Relaxed structures from a DFT study of these cases:
- methoxo(methyl)bis(methylcyclopentadienyl)hafnium adsorbed on a full inhibitor layer of bis(dimethylamino)dimethylsilane (bound by SiMe2(NMe2)2 → SiC4H12N* + C2H6N*; 1.3 per nm²) on bare W(110)
- the reaction Hf(MeCp)2Me(OMe) → C14H19HfO* + H* (by C-H scission; Hf(MeCp)2Me(OMe) = methoxo(methyl)bis(methylcyclopentadienyl)hafnium) at a full inhibitor layer of bis(dimethylamino)dimethylsilane (bound by SiMe2(NMe2)2 → SiC4H12N* + C2H6N*; 1.3 per nm²) on bare W(110)
- the reaction Hf(MeCp)2Me(OMe) → Hf(MeCp)2(OMe)* + Me* (Hf(MeCp)2Me(OMe) = methoxo(methyl)bis(methylcyclopentadienyl)hafnium) at a full inhibitor layer of bis(dimethylamino)dimethylsilane (bound by SiMe2(NMe2)2 → SiC4H12N* + C2H6N*; 1.3 per nm²) on bare W(110)
- the reaction [C2H6N]* + Hf(MeCp)2Me(OMe) → Me* + [C2H6N]Hf(MeCp)2(OMe) (Hf(MeCp)2Me(OMe) = methoxo(methyl)bis(methylcyclopentadienyl)hafnium) at a full inhibitor layer of bis(dimethylamino)dimethylsilane (bound by SiMe2(NMe2)2 → SiC4H12N* + C2H6N*; 1.3 per nm²) on bare W(110)
- methoxo(methyl)bis(methylcyclopentadienyl)hafnium adsorbed on a full inhibitor layer of bis(dimethylamino)dimethylsilane (bound by SiMe2(NMe2)2 → SiC4H12N* + C2H6N*; 1.3 per nm²), less one molecule per cell, on bare W(110)

They can include metastable forms and reference structures, such as a clean host or a free molecule. Learned potentials proposed many of the starting structures, and made any amorphous part.

A slab (C20H38HfN2OSiW84), relaxed in r2SCAN+rVV10 with the first 42 atoms held:
147
Lattice="12.9382 0 0 -5.9863 11.47 0 0 0 27.5" pbc="T T F"
W 3.862 0.273 6
W 11.586 0.819 6
W 6.373 1.365 6
W 1.159 1.912 6
W 8.883 2.458 6
W 3.669 3.004 6
W -1.545 3.55 6
W 6.179 4.096 6
W 0.965 4.643 6
W 8.69 5.189 6
W 3.476 5.735 6
W -1.738 6.281 6
W 5.986 6.827 6
W 0.772 7.374 6
W 8.497 7.92 6
W 3.283 8.466 6
W -1.931 9.012 6
W 5.793 9.558 6
W 0.579 10.104 6
W -4.635 10.651 6
W 3.09 11.197 6
W 0 0 8.235
W 7.724 0.546 8.235
W 2.51 1.092 8.235
W 10.235 1.639 8.235
W 5.021 2.185 8.235
W -0.193 2.731 8.235
W 7.531 3.277 8.235
W 2.317 3.823 8.235
W 10.042 4.37 8.235
W 4.828 4.916 8.235
W -0.386 5.462 8.235
W 7.338 6.008 8.235
W 2.124 6.554 8.235
W -3.09 7.101 8.235
W 4.635 7.647 8.235
W -0.579 8.193 8.235
W 7.145 8.739 8.235
W 1.931 9.285 8.235
W -3.283 9.832 8.235
W 4.441 10.378 8.235
W -0.772 10.924 8.235
W -1.732 6.292 10.447
W 3.861 0.267 10.483
W 11.576 0.812 10.478
W 6.381 1.377 10.477
W 1.169 1.921 10.493
W 8.868 2.448 10.465
W 3.654 2.983 10.486
W -1.551 3.55 10.456
W 6.184 4.103 10.477
W 0.962 4.633 10.482
W 8.681 5.189 10.468
W 3.467 5.72 10.478
W 5.984 6.835 10.458
W 0.782 7.377 10.465
W 8.492 7.923 10.473
W 3.298 8.474 10.475
W -1.923 9.01 10.451
W 5.786 9.565 10.475
W 0.576 10.113 10.467
W -4.632 10.661 10.476
W 3.089 11.202 10.496
W 10.059 4.415 12.528
W 10.241 1.612 12.641
W 5.031 2.189 12.618
W 4.819 4.902 12.575
W 2.107 6.577 12.61
W -3.06 7.123 12.63
W 4.639 7.621 12.616
W -0.581 8.192 12.613
W 7.167 8.691 12.612
W -0.737 10.942 12.596
W 6.956 11.411 12.615
W 7.751 0.572 12.696
W -0.261 2.811 12.687
W 7.506 3.291 12.712
W -0.375 5.497 12.657
W 7.409 6.001 12.698
W 1.902 9.308 12.652
W -3.284 9.82 12.665
W 2.505 1.059 12.76
W 2.321 3.807 12.807
W 4.48 10.354 12.818
N 7.662 4.674 14.446
C 1.193 0.458 14.625
H 10.422 1.76 14.572
C 11.464 2.28 14.575
H 9.824 4.743 14.631
H -3.679 10.019 14.603
H -5.703 11.223 14.569
C -3.53 11.174 14.596
H 4.073 7.808 14.807
O 2.445 3.86 14.936
H 5.647 4.88 14.933
Si 2.491 10.192 14.986
N 4.318 9.906 15.133
H 11.953 1.56 15.242
H 11.148 3.141 15.189
C 8.891 4.66 15.228
Hf 0.524 3.49 15.342
H 5.732 8.34 15.286
H -0.716 11.233 15.261
H 4.337 3.274 15.421
C 6.591 4.708 15.44
C 4.661 8.51 15.435
H 8.601 1.225 15.563
H 3.936 4.993 15.741
C 3.233 0.151 15.766
H 8.95 3.746 15.837
C 3.569 3.963 15.779
H 1.853 7.885 15.802
C 1.173 1.312 15.889
H 8.945 5.541 15.887
H -0.392 6.443 15.935
C 8.157 0.318 15.976
H 10.773 0.29 16.03
H 7.083 0.49 16.043
H 6.525 3.767 16.005
H 6.749 5.538 16.144
H 6.091 10.551 16.078
C -1.428 11.051 16.086
C 1.711 8.907 16.154
H 0.634 9.088 16.197
H -1.494 9.963 16.193
C 5.011 10.707 16.151
C 2.493 1.027 16.488
C -0.183 5.574 16.545
H 4.399 8.251 16.472
H 0.371 1.012 16.58
H -2.173 4.593 16.726
H 3.301 3.707 16.804
C -1.118 4.586 16.944
H 4.983 0.003 16.999
H 8.53 0.172 16.996
H 1.981 5.777 16.989
C 1.062 5.226 17.114
H 2.115 9.006 17.17
H 4.693 10.401 17.157
H 2.827 1.456 17.427
C -0.458 3.616 17.733
H 11.027 2.031 17.815
C 0.898 4.018 17.829
C -1.099 2.451 18.414
H 1.664 3.483 18.374
H -0.379 1.658 18.62
H 11.407 2.758 19.371

A slab (C6H18N2SiW84), relaxed in r2SCAN+rVV10 with the first 42 atoms held:
111
Lattice="12.9382 0 0 -5.9863 11.47 0 0 0 25" pbc="T T F"
W 3.862 0.273 6
W 11.586 0.819 6
W 6.373 1.365 6
W 1.159 1.912 6
W 8.883 2.458 6
W 3.669 3.004 6
W -1.545 3.55 6
W 6.179 4.096 6
W 0.965 4.643 6
W 8.69 5.189 6
W 3.476 5.735 6
W -1.738 6.281 6
W 5.986 6.827 6
W 0.772 7.374 6
W 8.497 7.92 6
W 3.283 8.466 6
W -1.931 9.012 6
W 5.793 9.558 6
W 0.579 10.104 6
W -4.635 10.651 6
W 3.09 11.197 6
W 0 0 8.235
W 7.724 0.546 8.235
W 2.51 1.092 8.235
W 10.235 1.639 8.235
W 5.021 2.185 8.235
W -0.193 2.731 8.235
W 7.531 3.277 8.235
W 2.317 3.823 8.235
W 10.042 4.37 8.235
W 4.828 4.916 8.235
W -0.386 5.462 8.235
W 7.338 6.008 8.235
W 2.124 6.554 8.235
W -3.09 7.101 8.235
W 4.635 7.647 8.235
W -0.579 8.193 8.235
W 7.145 8.739 8.235
W 1.931 9.285 8.235
W -3.283 9.832 8.235
W 4.441 10.378 8.235
W -0.772 10.924 8.235
W 3.859 0.27 10.471
W 11.576 0.802 10.48
W 6.381 1.372 10.481
W 1.157 1.913 10.468
W 8.88 2.442 10.477
W 3.669 2.998 10.465
W -1.541 3.552 10.464
W 6.187 4.104 10.479
W 0.967 4.643 10.475
W 8.686 5.184 10.48
W 3.474 5.734 10.466
W -1.736 6.284 10.463
W 5.99 6.834 10.469
W 0.777 7.377 10.468
W 8.489 7.912 10.48
W 3.297 8.477 10.473
W -1.932 9.013 10.468
W 5.793 9.557 10.468
W 0.575 10.117 10.47
W -4.637 10.649 10.473
W 3.082 11.191 10.488
W 2.51 1.1 12.638
W 10.25 1.652 12.6
W 4.989 2.189 12.619
W -0.175 2.72 12.633
W 2.3 3.815 12.641
W 10.084 4.373 12.602
W 4.784 4.913 12.595
W -0.371 5.468 12.634
W 2.116 6.569 12.633
W -3.074 7.095 12.632
W 4.638 7.647 12.606
W -0.582 8.196 12.631
W 7.153 8.714 12.634
W 1.92 9.283 12.648
W -3.292 9.82 12.635
W -0.789 10.922 12.616
W -5.969 11.465 12.614
W 7.715 0.586 12.739
W 7.485 3.308 12.697
W 7.383 6.002 12.724
W 4.458 10.386 12.789
N 7.432 4.64 14.463
H 7.569 1.473 14.725
H 5.307 4.618 14.821
H 9.556 4.66 14.824
Si 2.506 10.413 14.862
N 4.346 10.513 15.055
H 10.489 1.156 15.227
C 7.773 0.622 15.426
C 6.266 4.611 15.364
C 8.596 4.671 15.365
H 4.489 8.418 15.363
H 11.973 0.264 15.573
H 6.001 9.315 15.586
C 10.885 0.248 15.693
C 4.92 9.343 15.753
H 6.812 0.411 15.898
H 6.258 3.695 15.971
H 8.584 3.801 16.033
H 6.275 5.483 16.028
H 8.605 5.588 15.968
H 2.239 8.254 16.141
H 8.454 1.065 16.158
H 0.799 9.266 16.202
C 1.89 9.28 16.246
H 10.643 0.263 16.764
H 4.715 9.402 16.829
H 2.194 9.668 17.225
